Relaxed structures from a DFT study of these cases:
- atomic Si on the Rh(111) surface; 1.8 Si atoms/nm²
- subsurface interstitial Si under the Rh(111) surface; 1.8 Si atoms/nm²
- inward diffusion of Si at the Rh(111) surface; 1.8 Si atoms/nm²
- outward diffusion of Si at the Rh(111) surface; 1.8 Si atoms/nm²
- the transition state for diffusion of Si into the Rh(111) surface; 1.8 Si atoms/nm²

They can include metastable forms, forms that only their symmetry keeps from distorting, and reference structures, such as a clean host or a free molecule. Many lattices were held, and may come from another functional. Learned potentials proposed many of the starting structures, and made any amorphous part.

A slab (54 Rh and 1 Si atoms), relaxed in rev-vdW-DF2 with the first 18 atoms held:
55
Lattice="8.0755 0 0 -4.0377 6.9936 0 0 0 24.5" pbc="T T F"
Rh 1.346 0.777 5.5
Rh 4.038 0.777 5.5
Rh 6.73 0.777 5.5
Rh 0 3.108 5.5
Rh 2.692 3.108 5.5
Rh 5.384 3.108 5.5
Rh -1.346 5.439 5.5
Rh 1.346 5.439 5.5
Rh 4.038 5.439 5.5
Rh 0 0 7.698
Rh 2.692 0 7.698
Rh 5.384 0 7.698
Rh -1.346 2.331 7.698
Rh 1.346 2.331 7.698
Rh 4.038 2.331 7.698
Rh -2.692 4.662 7.698
Rh 0 4.662 7.698
Rh 2.692 4.662 7.698
Rh 0 1.554 9.873
Rh 2.692 1.552 9.874
Rh 5.383 1.554 9.873
Rh -1.346 3.886 9.873
Rh 1.343 3.884 9.879
Rh 4.041 3.884 9.879
Rh -2.69 6.218 9.874
Rh -0.002 6.218 9.874
Rh 2.692 6.22 9.879
Rh 1.346 0.777 12.088
Rh 4.038 0.777 12.088
Rh 6.73 0.777 12.086
Rh 0 3.109 12.086
Rh 2.692 3.11 12.081
Rh 5.383 3.109 12.086
Rh -1.346 5.439 12.088
Rh 1.348 5.438 12.081
Rh 4.036 5.438 12.081
Rh 2.692 0 14.269
Rh 5.393 0.005 14.269
Rh 8.066 0.005 14.269
Rh -1.346 2.331 14.278
Rh 1.337 2.337 14.269
Rh 4.047 2.337 14.269
Rh 0 4.652 14.269
Rh 2.692 4.662 14.278
Rh 5.383 4.652 14.269
Rh 2.692 1.562 16.425
Rh 1.354 3.89 16.426
Rh 4.03 3.89 16.426
Rh -2.699 6.213 16.425
Rh 0.007 6.213 16.425
Rh 2.692 6.208 16.426
Rh 0.075 1.511 16.482
Rh 5.308 1.511 16.483
Rh -1.346 3.973 16.482
Si -1.346 2.332 18.117

A slab (54 Rh and 1 Si atoms), relaxed in rev-vdW-DF2 with the first 18 atoms held:
55
Lattice="8.0755 0 0 -4.0377 6.9936 0 0 0 24.5" pbc="T T F"
Rh 1.346 0.777 5.5
Rh 4.038 0.777 5.5
Rh 6.73 0.777 5.5
Rh 0 3.108 5.5
Rh 2.692 3.108 5.5
Rh 5.384 3.108 5.5
Rh -1.346 5.439 5.5
Rh 1.346 5.439 5.5
Rh 4.038 5.439 5.5
Rh 0 0 7.698
Rh 2.692 0 7.698
Rh 5.384 0 7.698
Rh -1.346 2.331 7.698
Rh 1.346 2.331 7.698
Rh 4.038 2.331 7.698
Rh -2.692 4.662 7.698
Rh 0 4.662 7.698
Rh 2.692 4.662 7.698
Rh 0 1.551 9.878
Rh 2.694 1.553 9.877
Rh 5.381 1.553 9.877
Rh -1.349 3.887 9.878
Rh 1.349 3.887 9.878
Rh 4.038 3.886 9.871
Rh -2.693 6.216 9.871
Rh 0 6.219 9.877
Rh 2.692 6.216 9.871
Rh 1.346 0.775 12.087
Rh 4.038 0.777 12.101
Rh 6.729 0.775 12.087
Rh 0 3.108 12.058
Rh 2.694 3.109 12.087
Rh 5.382 3.109 12.087
Rh -1.348 5.441 12.087
Rh 1.348 5.441 12.087
Rh 4.038 5.439 12.084
Rh -1.338 2.336 14.246
Rh 1.338 2.336 14.246
Rh 0 4.654 14.246
Rh 0 0.001 14.274
Rh 2.699 0.004 14.284
Rh 5.377 0.004 14.284
Rh 4.038 2.323 14.284
Rh -2.691 4.662 14.274
Rh 2.691 4.662 14.275
Rh 0 1.553 16.408
Rh -1.347 3.886 16.408
Rh 1.347 3.886 16.408
Rh 4.038 3.904 16.43
Rh -2.708 6.207 16.43
Rh 2.708 6.207 16.43
Rh 2.659 1.573 16.511
Rh 5.416 1.573 16.511
Rh 0 6.179 16.511
Si 4.038 0.777 18.207

A slab (54 Rh and 1 Si atoms), relaxed in rev-vdW-DF2 with the first 18 atoms held:
55
Lattice="8.0755 0 0 -4.0377 6.9936 0 0 0 24.5" pbc="T T F"
Rh 1.346 0.777 5.5
Rh 4.038 0.777 5.5
Rh 6.73 0.777 5.5
Rh 0 3.108 5.5
Rh 2.692 3.108 5.5
Rh 5.384 3.108 5.5
Rh -1.346 5.439 5.5
Rh 1.346 5.439 5.5
Rh 4.038 5.439 5.5
Rh 0 0 7.698
Rh 2.692 0 7.698
Rh 5.384 0 7.698
Rh -1.346 2.331 7.698
Rh 1.346 2.331 7.698
Rh 4.038 2.331 7.698
Rh -2.692 4.662 7.698
Rh 0 4.662 7.698
Rh 2.692 4.662 7.698
Rh 0.007 1.556 9.878
Rh 2.688 1.555 9.873
Rh 5.381 1.552 9.87
Rh -1.341 3.89 9.878
Rh 1.348 3.886 9.875
Rh 4.036 3.887 9.871
Rh -2.689 6.218 9.881
Rh -0.001 6.213 9.874
Rh 2.692 6.215 9.871
Rh 1.349 0.777 12.092
Rh 4.044 0.781 12.073
Rh 6.72 0.786 12.056
Rh 0 3.109 12.096
Rh 2.696 3.105 12.09
Rh 5.386 3.096 12.056
Rh -1.344 5.443 12.092
Rh 1.345 5.446 12.09
Rh 4.034 5.438 12.08
Rh -0.006 0.011 14.247
Rh -2.686 4.652 14.248
Rh 5.377 0.014 14.266
Rh -1.34 2.335 14.295
Rh 1.347 2.324 14.283
Rh 4.046 2.318 14.266
Rh -0.006 4.668 14.283
Rh 2.687 4.66 14.263
Rh -1.356 6.987 14.32
Si -2.964 6.06 16.204
Rh 5.405 1.567 16.43
Rh 4.023 3.849 16.439
Rh 1.358 3.892 16.436
Rh 2.654 6.222 16.438
Rh 0.044 1.507 16.462
Rh 2.691 1.636 16.469
Rh -1.366 3.949 16.462
Rh 0.071 6.175 16.469
Rh -1.842 6.707 17.98

A slab (54 Rh and 1 Si atoms), relaxed in rev-vdW-DF2 with the first 18 atoms held:
55
Lattice="8.0755 0 0 -4.0377 6.9936 0 0 0 24.5" pbc="T T F"
Rh 1.346 0.777 5.5
Rh 4.038 0.777 5.5
Rh 6.73 0.777 5.5
Rh 0 3.108 5.5
Rh 2.692 3.108 5.5
Rh 5.384 3.108 5.5
Rh -1.346 5.439 5.5
Rh 1.346 5.439 5.5
Rh 4.038 5.439 5.5
Rh 0 0 7.698
Rh 2.692 0 7.698
Rh 5.384 0 7.698
Rh -1.346 2.331 7.698
Rh 1.346 2.331 7.698
Rh 4.038 2.331 7.698
Rh -2.692 4.662 7.698
Rh 0 4.662 7.698
Rh 2.692 4.662 7.698
Rh -0.009 1.536 9.863
Rh 5.393 1.536 9.863
Rh 2.692 1.554 9.895
Rh -1.346 3.885 9.861
Rh 1.356 3.903 9.862
Rh 4.027 3.902 9.863
Rh -2.712 6.217 9.862
Rh 0.02 6.217 9.862
Rh 2.692 6.217 9.901
Rh 0.159 3.017 11.968
Rh 5.225 3.017 11.968
Rh -1.346 5.623 11.967
Rh 1.33 0.768 12.159
Rh 4.054 0.768 12.159
Rh 6.73 0.775 12.159
Rh 2.692 3.127 12.16
Rh 1.348 5.441 12.16
Rh 4.036 5.441 12.16
Si -1.345 3.887 13.319
Rh 0.016 0.009 14.381
Rh 5.368 0.009 14.381
Rh 1.335 2.338 14.37
Rh 4.049 2.338 14.369
Rh 2.692 4.645 14.382
Rh -1.346 6.98 14.37
Rh 6.73 2.131 14.647
Rh 5.21 4.763 14.649
Rh 0.174 4.763 14.65
Rh 2.691 1.553 16.589
Rh 2.691 6.215 16.561
Rh 0.061 1.542 16.671
Rh 5.32 1.543 16.669
Rh 1.386 3.833 16.671
Rh 3.996 3.834 16.67
Rh -1.347 3.884 16.67
Rh -2.67 6.275 16.673
Rh -0.024 6.275 16.673

A slab (54 Rh and 1 Si atoms), relaxed in rev-vdW-DF2 with the first 18 atoms held:
55
Lattice="8.0755 0 0 -4.0377 6.9936 0 0 0 24.5" pbc="T T F"
Rh 1.346 0.777 5.5
Rh 4.038 0.777 5.5
Rh 6.73 0.777 5.5
Rh 0 3.108 5.5
Rh 2.692 3.108 5.5
Rh 5.384 3.108 5.5
Rh -1.346 5.439 5.5
Rh 1.346 5.439 5.5
Rh 4.038 5.439 5.5
Rh 0 0 7.698
Rh 2.692 0 7.698
Rh 5.384 0 7.698
Rh -1.346 2.331 7.698
Rh 1.346 2.331 7.698
Rh 4.038 2.331 7.698
Rh -2.692 4.662 7.698
Rh 0 4.662 7.698
Rh 2.692 4.662 7.698
Rh -0.002 1.553 9.867
Rh 2.675 1.566 9.855
Rh 5.381 1.557 9.874
Rh -1.344 3.886 9.886
Rh 1.348 3.865 9.854
Rh 4.045 3.89 9.887
Rh -2.691 6.218 9.886
Rh -0.005 6.214 9.863
Rh 2.693 6.213 9.874
Rh 4.012 0.81 12.026
Rh 1.361 5.401 12.025
Rh 1.35 0.802 12.091
Rh 6.733 0.78 12.105
Rh 0.024 3.1 12.09
Rh 2.71 3.119 12.108
Rh 5.397 3.113 12.111
Rh -1.35 5.437 12.111
Rh 4.048 5.45 12.111
Si 1.093 6.845 13.852
Rh 0.031 0.026 14.276
Rh 2.689 0.002 14.316
Rh 4.145 2.21 14.346
Rh -1.307 2.35 14.274
Rh 1.431 2.38 14.299
Rh 0.001 4.66 14.317
Rh 5.37 4.656 14.293
Rh 2.641 4.813 14.346
Rh 6.017 0.38 15.835
Rh 4.047 3.89 16.422
Rh 2.713 1.504 16.489
Rh 0.121 1.624 16.477
Rh -1.402 3.784 16.492
Rh 1.312 3.926 16.488
Rh -2.809 6.219 16.491
Rh -0.167 6.12 16.564
Rh 2.852 5.795 17.44
Rh 5.098 1.912 17.458

A slab (54 Rh and 1 Si atoms), relaxed in rev-vdW-DF2 with the first 18 atoms held:
55
Lattice="8.0755 0 0 -4.0377 6.9936 0 0 0 24.5" pbc="T T F"
Rh 1.346 0.777 5.5
Rh 4.038 0.777 5.5
Rh 6.73 0.777 5.5
Rh 0 3.108 5.5
Rh 2.692 3.108 5.5
Rh 5.384 3.108 5.5
Rh -1.346 5.439 5.5
Rh 1.346 5.439 5.5
Rh 4.038 5.439 5.5
Rh 0 0 7.698
Rh 2.692 0 7.698
Rh 5.384 0 7.698
Rh -1.346 2.331 7.698
Rh 1.346 2.331 7.698
Rh 4.038 2.331 7.698
Rh -2.692 4.662 7.698
Rh 0 4.662 7.698
Rh 2.692 4.662 7.698
Rh -0.003 1.551 9.875
Rh 2.694 1.552 9.871
Rh 5.383 1.553 9.871
Rh -1.35 3.884 9.873
Rh 1.348 3.887 9.877
Rh 4.038 3.884 9.869
Rh -2.692 6.216 9.872
Rh 0 6.219 9.875
Rh 2.693 6.217 9.874
Rh 1.331 0.775 12.087
Rh 4.035 0.781 12.093
Rh 6.737 0.768 12.097
Rh 0 3.108 12.071
Rh 2.693 3.105 12.075
Rh 5.379 3.103 12.085
Rh -1.346 5.439 12.077
Rh 1.347 5.439 12.085
Rh 4.037 5.452 12.093
Rh -2.702 4.682 14.245
Si 0.006 0.023 14.27
Rh 2.656 0.002 14.251
Rh 1.331 2.31 14.268
Rh 4.038 2.329 14.254
Rh 6.748 2.293 14.255
Rh 0.007 4.669 14.263
Rh 2.714 4.706 14.264
Rh 1.382 6.992 14.288
Rh -0.029 1.52 16.394
Rh 2.704 1.541 16.413
Rh 5.377 1.7 16.435
Rh -1.33 3.874 16.396
Rh 1.344 3.901 16.405
Rh 4.018 3.877 16.409
Rh -0.116 6.155 16.426
Rh 2.787 6.156 16.433
Rh -2.739 6.262 16.362
Rh 5.352 0.036 18.217

A slab (54 Rh and 1 Si atoms), relaxed in rev-vdW-DF2 with the first 18 atoms held:
55
Lattice="8.0755 0 0 -4.0377 6.9936 0 0 0 24.5" pbc="T T F"
Rh 1.346 0.777 5.5
Rh 4.038 0.777 5.5
Rh 6.73 0.777 5.5
Rh 0 3.108 5.5
Rh 2.692 3.108 5.5
Rh 5.384 3.108 5.5
Rh -1.346 5.439 5.5
Rh 1.346 5.439 5.5
Rh 4.038 5.439 5.5
Rh 0 0 7.698
Rh 2.692 0 7.698
Rh 5.384 0 7.698
Rh -1.346 2.331 7.698
Rh 1.346 2.331 7.698
Rh 4.038 2.331 7.698
Rh -2.692 4.662 7.698
Rh 0 4.662 7.698
Rh 2.692 4.662 7.698
Rh 2.69 1.548 9.873
Rh 5.384 1.549 9.877
Rh -0.004 1.552 9.883
Rh -1.343 3.886 9.873
Rh 1.34 3.887 9.871
Rh 4.045 3.889 9.869
Rh -2.689 6.219 9.873
Rh -0.001 6.216 9.875
Rh 2.688 6.218 9.878
Rh 2.702 3.115 12.03
Rh 1.345 0.77 12.086
Rh 4.036 0.78 12.093
Rh 6.729 0.776 12.102
Rh -0.006 3.111 12.084
Rh 5.376 3.113 12.072
Rh -1.352 5.436 12.095
Rh 1.347 5.437 12.093
Rh 4.04 5.43 12.071
Rh 1.373 2.351 14.218
Rh 8.061 0.009 14.301
Rh 4.044 2.347 14.25
Rh 6.732 2.317 14.296
Rh -2.683 4.665 14.307
Rh -0.009 4.657 14.285
Rh 2.708 4.664 14.255
Rh -1.352 6.989 14.282
Rh 1.334 6.986 14.28
Si 0.263 1.658 16.193
Rh 2.736 1.551 16.434
Rh 1.364 3.923 16.435
Rh 4.018 3.879 16.417
Rh -0.061 6.177 16.45
Rh 5.321 1.541 16.459
Rh -1.311 3.801 16.487
Rh 2.66 6.193 16.481
Rh -2.727 6.262 16.475
Rh 7.237 1.16 18.015
